Relaxed structures: I4/mmm Gd2BiO2(001) on Fm-3m CaS(100)

1 cell of Gd2BiO2(001) on 1 of CaS(100), with [100] along [011]; the film is strained by +3.5% and +3.5% in the plane and −1.7% along its normal. The learned potential PET-MAD placed the film on the substrate, for up to three pairs of terminations. DFT then relaxed up to 6 Å on each side of the interface, with the rest of the substrate held and the rest of the film rigid, and the same atoms of each slab alone.

The interface (2 Bi, 7 Ca, 4 Gd, 4 O and 7 S atoms), relaxed in r2SCAN+rVV10:
24
Lattice="4.0193 0 0 0 4.0193 0 0 0 44.8" pbc="T T F"
S 2.013 2.008 7.14
Ca 0.003 4.017 7.221
Ca 2.012 2.009 9.98
S 0.001 4.019 10.014
Ca 0 0 12.837
S 2.01 2.01 12.837
S 0 0 15.679
Ca 2.01 2.01 15.679
Ca 0 0 18.521
S 2.01 2.01 18.521
Ca 2.01 2.01 21.315
S 0 0 21.353
Ca 0.001 0 24.052
S 2.01 2.009 24.268
Gd 2.014 2.008 27.126
O 0.005 2.008 28.01
O 2.015 4.017 28.01
Gd 0.005 4.018 29.227
Bi 2.014 2.008 31.181
Gd 4.006 4.018 33.353
O 2 0 34.38
O 4.008 2.009 34.379
Gd 1.995 2.009 35.413
Bi 4.008 4.016 37.837

The strained slab of I4/mmm Gd2BiO2(001) alone (2 Bi, 4 Gd and 4 O atoms), relaxed in r2SCAN+rVV10:
10
Lattice="4.0193 0 0 0 4.0193 0 0 0 24" pbc="T T F"
Gd 2.02 2.002 6.651
O 0.011 2.002 7.502
O 2.02 4.011 7.502
Gd 0.011 4.012 8.755
Bi 2.02 2.002 10.669
Gd 4.011 4.012 12.841
O 4.013 2.003 13.866
O 2.005 4.013 13.868
Gd 2.001 2.003 14.9
Bi 4.013 4.01 17.325

The interface (2 Bi, 7 Ca, 4 Gd, 4 O and 7 S atoms), relaxed in r2SCAN+rVV10:
24
Lattice="4.0193 0 0 0 4.0193 0 0 0 44.8" pbc="T T F"
S 2.013 2.008 6.884
Ca 0.003 4.017 6.965
Ca 2.012 2.009 9.724
S 0.001 4.019 9.758
Ca 0 0 12.581
S 2.01 2.01 12.581
S 0 0 15.423
Ca 2.01 2.01 15.423
Ca 0 0 18.265
S 2.01 2.01 18.265
S 4.014 0.008 21.091
Ca 2.004 2.017 21.115
Ca 4.009 0.013 23.881
S 1.998 2.025 23.972
Bi 3.906 0.151 27.238
Gd 1.896 2.162 29.698
O 1.895 0.153 30.753
O 3.905 2.163 30.753
Gd 3.905 0.153 31.82
Bi 1.893 2.165 33.961
Gd 3.898 0.157 35.915
O 1.893 0.157 37.13
O 3.901 2.167 37.133
Gd 1.891 2.168 37.966

The strained slab of I4/mmm Gd2BiO2(001) alone (2 Bi, 4 Gd and 4 O atoms), relaxed in r2SCAN+rVV10:
10
Lattice="4.0193 0 0 0 4.0193 0 0 0 24" pbc="T T F"
Bi 3.902 0.156 6.534
Gd 1.89 2.169 9.065
O 1.89 0.16 10.117
O 3.9 2.169 10.116
Gd 3.9 0.16 11.186
Bi 1.893 2.168 13.315
Gd 3.898 0.16 15.269
O 1.893 0.16 16.485
O 3.901 2.17 16.488
Gd 1.891 2.171 17.32
